Relaxed structures from a DFT study of NH3 adsorbed on bare NiAl(110)

They can include metastable forms and reference structures, such as a clean host or a free molecule. Learned potentials proposed many of the starting structures, and made any amorphous part.

A slab (Al32H3NNi32), relaxed in r2SCAN+rVV10 with the first 32 atoms held:
68
Lattice="11.4299 0 0 -5.7149 8.0822 0 0 0 23" pbc="T T F"
Al 1.429 0 5
Al 4.286 0 5
Al 7.144 0 5
Al 10.001 0 5
Ni 0 2.021 5
Ni 2.857 2.021 5
Ni 5.715 2.021 5
Ni 8.572 2.021 5
Al -1.429 4.041 5
Al 1.429 4.041 5
Al 4.286 4.041 5
Al 7.144 4.041 5
Ni -2.857 6.062 5
Ni 0 6.062 5
Ni 2.857 6.062 5
Ni 5.715 6.062 5
Ni 0 0 7.021
Ni 2.857 0 7.021
Ni 5.715 0 7.021
Ni 8.572 0 7.021
Al -1.429 2.021 7.021
Al 1.429 2.021 7.021
Al 4.286 2.021 7.021
Al 7.144 2.021 7.021
Ni -2.857 4.041 7.021
Ni 0 4.041 7.021
Ni 2.857 4.041 7.021
Ni 5.715 4.041 7.021
Al -4.286 6.062 7.021
Al -1.429 6.062 7.021
Al 1.429 6.062 7.021
Al 4.286 6.062 7.021
Al 4.287 0.002 9.041
Al 10.001 0.005 9.044
Ni 0.002 2.022 9.009
Ni 2.856 2.019 9.008
Ni 5.718 2.02 9.011
Ni 8.569 2.023 9.01
Al -1.429 4.039 9.041
Al 1.424 4.045 9.031
Al 4.287 4.037 9.044
Al 7.148 4.044 9.031
Ni -2.856 6.062 9.009
Ni -0.002 6.062 9.009
Ni 2.877 6.062 9.048
Ni 5.696 6.062 9.045
Al -4.282 8.08 9.032
Al 1.424 8.08 9.03
Ni 0.015 0.004 10.928
Ni 2.86 0.006 10.945
Ni 5.713 0.005 10.944
Ni 8.555 0.003 10.927
Ni -2.855 4.036 10.944
Ni -0.003 4.035 10.945
Ni 2.842 4.038 10.927
Ni 5.73 4.039 10.929
Al 1.429 2.021 11.137
Al 4.287 2.031 11.137
Al 7.144 2.021 11.139
Al 9.999 2.01 11.137
Al -4.268 6.061 11.111
Al -1.429 6.062 11.131
Al 1.41 6.062 11.112
Al 4.289 6.062 11.314
N 4.249 6.074 13.383
H 3.867 5.199 13.735
H 3.669 6.843 13.714
H 5.183 6.194 13.768

A slab (Al32H3NNi32), relaxed in r2SCAN+rVV10 with the first 32 atoms held:
68
Lattice="11.4299 0 0 -5.7149 8.0822 0 0 0 23" pbc="T T F"
Al 1.429 0 5
Al 4.286 0 5
Al 7.144 0 5
Al 10.001 0 5
Ni 0 2.021 5
Ni 2.857 2.021 5
Ni 5.715 2.021 5
Ni 8.572 2.021 5
Al -1.429 4.041 5
Al 1.429 4.041 5
Al 4.286 4.041 5
Al 7.144 4.041 5
Ni -2.857 6.062 5
Ni 0 6.062 5
Ni 2.857 6.062 5
Ni 5.715 6.062 5
Ni 0 0 7.021
Ni 2.857 0 7.021
Ni 5.715 0 7.021
Ni 8.572 0 7.021
Al -1.429 2.021 7.021
Al 1.429 2.021 7.021
Al 4.286 2.021 7.021
Al 7.144 2.021 7.021
Ni -2.857 4.041 7.021
Ni 0 4.041 7.021
Ni 2.857 4.041 7.021
Ni 5.715 4.041 7.021
Al -4.286 6.062 7.021
Al -1.429 6.062 7.021
Al 1.429 6.062 7.021
Al 4.286 6.062 7.021
Al 1.429 0.002 9.04
Al 7.143 0.005 9.044
Ni -0.002 2.019 9.008
Ni 2.861 2.019 9.011
Ni 5.712 2.022 9.011
Ni 8.574 2.022 9.009
Al -1.434 4.044 9.031
Al 1.429 4.037 9.045
Al 4.291 4.044 9.03
Al 7.143 4.04 9.041
Ni -2.86 6.062 9.009
Ni 0.019 6.062 9.046
Ni 2.838 6.061 9.046
Ni 5.717 6.062 9.009
Al -1.433 8.08 9.031
Al 4.29 8.079 9.032
Ni 0.004 0.007 10.945
Ni 2.855 0.006 10.944
Ni 5.7 0.002 10.929
Ni 8.585 0.003 10.929
Ni -0.018 4.037 10.927
Ni 2.875 4.038 10.928
Ni 5.716 4.037 10.945
Ni 8.571 4.036 10.946
Al -1.429 2.02 11.137
Al 1.43 2.033 11.137
Al 4.287 2.02 11.14
Al 7.142 2.011 11.137
Al -4.286 6.062 11.131
Al -1.448 6.064 11.112
Al 4.305 6.063 11.111
Al 1.429 6.061 11.314
N 1.413 6.035 13.383
H 0.666 5.43 13.718
H 2.294 5.673 13.743
H 1.269 6.971 13.755

A slab (Al32H3NNi32), relaxed in rev-vdW-DF2 with the first 32 atoms held:
68
Lattice="11.5225 0 0 -5.7612 8.1476 0 0 0 23.1863" pbc="T T F"
Al 1.441 0 5.04
Al 4.321 0 5.04
Al 7.202 0 5.04
Al 10.082 0 5.04
Ni 0 2.037 5.04
Ni 2.88 2.037 5.04
Ni 5.761 2.037 5.04
Ni 8.641 2.037 5.04
Al -1.441 4.074 5.04
Al 1.441 4.074 5.04
Al 4.321 4.074 5.04
Al 7.202 4.074 5.04
Ni -2.88 6.111 5.04
Ni 0 6.111 5.04
Ni 2.88 6.111 5.04
Ni 5.761 6.111 5.04
Ni 0 0 7.078
Ni 2.88 0 7.078
Ni 5.761 0 7.078
Ni 8.641 0 7.078
Al -1.441 2.037 7.078
Al 1.441 2.037 7.078
Al 4.321 2.037 7.078
Al 7.202 2.037 7.078
Ni -2.88 4.074 7.078
Ni 0 4.074 7.078
Ni 2.88 4.074 7.078
Ni 5.761 4.074 7.078
Al -4.321 6.111 7.078
Al -1.441 6.111 7.078
Al 1.441 6.111 7.078
Al 4.321 6.111 7.078
Al 4.315 0.003 9.107
Al 10.087 0.002 9.107
Ni 0.002 2.038 9.079
Ni 2.878 2.037 9.079
Ni 5.779 2.037 9.114
Ni 8.625 2.038 9.113
Al -1.435 4.072 9.108
Al 1.441 4.077 9.116
Al 4.316 4.073 9.107
Al 7.201 4.078 9.119
Ni -2.879 6.112 9.078
Ni -0.002 6.111 9.077
Ni 2.883 6.111 9.08
Ni 5.759 6.112 9.08
Al -4.322 8.146 9.117
Al 1.441 8.145 9.12
Ni -2.869 4.078 11.021
Ni 0.005 4.081 11.039
Ni 2.877 4.08 11.038
Ni 5.748 4.078 11.02
Ni -5.758 8.144 11.038
Ni -2.884 8.143 11.039
Ni -0.015 8.144 11.02
Ni 2.896 8.145 11.021
Al -1.424 2.038 11.21
Al 1.44 2.038 11.232
Al 4.304 2.04 11.211
Al -1.44 6.111 11.235
Al 1.441 6.123 11.238
Al 4.321 6.111 11.237
Al 7.2 6.101 11.238
Al 7.203 2.037 11.404
N 7.173 2.026 13.492
H 6.506 1.321 13.829
H 8.099 1.795 13.871
H 6.892 2.947 13.852

A slab (Al32H3NNi32), relaxed in vdW-DF2 with the first 32 atoms held:
68
Lattice="11.7522 0 0 -5.8761 8.3101 0 0 0 23.6486" pbc="T T F"
Al 1.469 0 5.141
Al 4.407 0 5.141
Al 7.346 0 5.141
Al 10.283 0 5.141
Ni 0 2.078 5.141
Ni 2.938 2.078 5.141
Ni 5.876 2.078 5.141
Ni 8.814 2.078 5.141
Al -1.469 4.155 5.141
Al 1.469 4.155 5.141
Al 4.407 4.155 5.141
Al 7.346 4.155 5.141
Ni -2.938 6.233 5.141
Ni 0 6.233 5.141
Ni 2.938 6.233 5.141
Ni 5.876 6.233 5.141
Ni 0 0 7.219
Ni 2.938 0 7.219
Ni 5.876 0 7.219
Ni 8.814 0 7.219
Al -1.469 2.078 7.219
Al 1.469 2.078 7.219
Al 4.407 2.078 7.219
Al 7.346 2.078 7.219
Ni -2.938 4.155 7.219
Ni 0 4.155 7.219
Ni 2.938 4.155 7.219
Ni 5.876 4.155 7.219
Al -4.407 6.233 7.219
Al -1.469 6.233 7.219
Al 1.469 6.233 7.219
Al 4.407 6.233 7.219
Ni -2.937 6.233 9.249
Ni -0.001 6.232 9.247
Al 1.468 -0.001 9.31
Al 4.402 0.003 9.302
Al 10.287 0.002 9.301
Ni 0 2.078 9.25
Ni 2.938 2.078 9.251
Ni 5.89 2.077 9.276
Ni 8.8 2.078 9.275
Al -1.465 4.153 9.303
Al 1.47 4.157 9.31
Al 4.403 4.154 9.301
Al 7.345 4.158 9.309
Ni 2.94 6.233 9.251
Ni 5.875 6.233 9.251
Al 1.47 8.308 9.309
Ni 8.819 -0.001 11.261
Ni -2.937 4.156 11.262
Ni 0.004 4.161 11.278
Ni 2.935 4.16 11.277
Ni 5.873 4.156 11.261
Ni -5.874 8.307 11.278
Ni -2.941 8.305 11.279
Ni -0.005 8.308 11.26
Al -1.458 2.078 11.44
Al 4.395 2.08 11.44
Al 1.469 2.078 11.466
Al -1.469 6.232 11.464
Al 1.47 6.242 11.471
Al 4.407 6.233 11.464
Al 7.344 6.225 11.471
Al 7.346 2.077 11.673
N 7.326 2.062 13.816
H 6.628 1.4 14.163
H 8.234 1.779 14.191
H 7.102 2.987 14.188

A slab (Al32H3NNi32), relaxed in RPBE with the first 32 atoms held:
68
Lattice="11.6665 0 0 -5.8332 8.2494 0 0 0 23.4761" pbc="T T F"
Al 1.459 0 5.104
Al 4.375 0 5.104
Al 7.292 0 5.104
Al 10.208 0 5.104
Ni 0 2.063 5.104
Ni 2.916 2.063 5.104
Ni 5.833 2.063 5.104
Ni 8.749 2.063 5.104
Al -1.459 4.125 5.104
Al 1.459 4.125 5.104
Al 4.375 4.125 5.104
Al 7.292 4.125 5.104
Ni -2.916 6.188 5.104
Ni 0 6.188 5.104
Ni 2.916 6.188 5.104
Ni 5.833 6.188 5.104
Ni 0 0 7.166
Ni 2.916 0 7.166
Ni 5.833 0 7.166
Ni 8.749 0 7.166
Al -1.459 2.063 7.166
Al 1.459 2.063 7.166
Al 4.375 2.063 7.166
Al 7.292 2.063 7.166
Ni -2.916 4.125 7.166
Ni 0 4.125 7.166
Ni 2.916 4.125 7.166
Ni 5.833 4.125 7.166
Al -4.375 6.188 7.166
Al -1.459 6.188 7.166
Al 1.459 6.188 7.166
Al 4.375 6.188 7.166
Al 4.37 0.004 9.226
Al 10.213 0.003 9.226
Ni 0.001 2.063 9.19
Ni 2.915 2.062 9.19
Ni 5.854 2.062 9.227
Ni 8.73 2.062 9.226
Al -1.454 4.122 9.227
Al 1.459 4.127 9.235
Al 4.371 4.123 9.226
Al 7.291 4.129 9.235
Ni -2.915 6.187 9.189
Ni -0.002 6.187 9.189
Ni 2.919 6.187 9.191
Ni 5.831 6.188 9.191
Al -4.376 8.248 9.236
Al 1.459 8.246 9.236
Ni -2.91 4.127 11.171
Ni 0.003 4.13 11.189
Ni 2.914 4.13 11.188
Ni 5.825 4.127 11.17
Ni -5.832 8.246 11.189
Ni -2.919 8.245 11.19
Ni -0.011 8.246 11.169
Ni 2.928 8.246 11.17
Al -1.444 2.063 11.334
Al 4.361 2.064 11.335
Al 1.458 2.063 11.353
Al -1.459 6.187 11.354
Al 1.459 6.197 11.357
Al 4.375 6.187 11.355
Al 7.29 6.179 11.358
Al 7.292 2.061 11.568
N 7.279 2.044 13.712
H 6.522 1.446 14.058
H 8.163 1.676 14.077
H 7.142 2.989 14.085
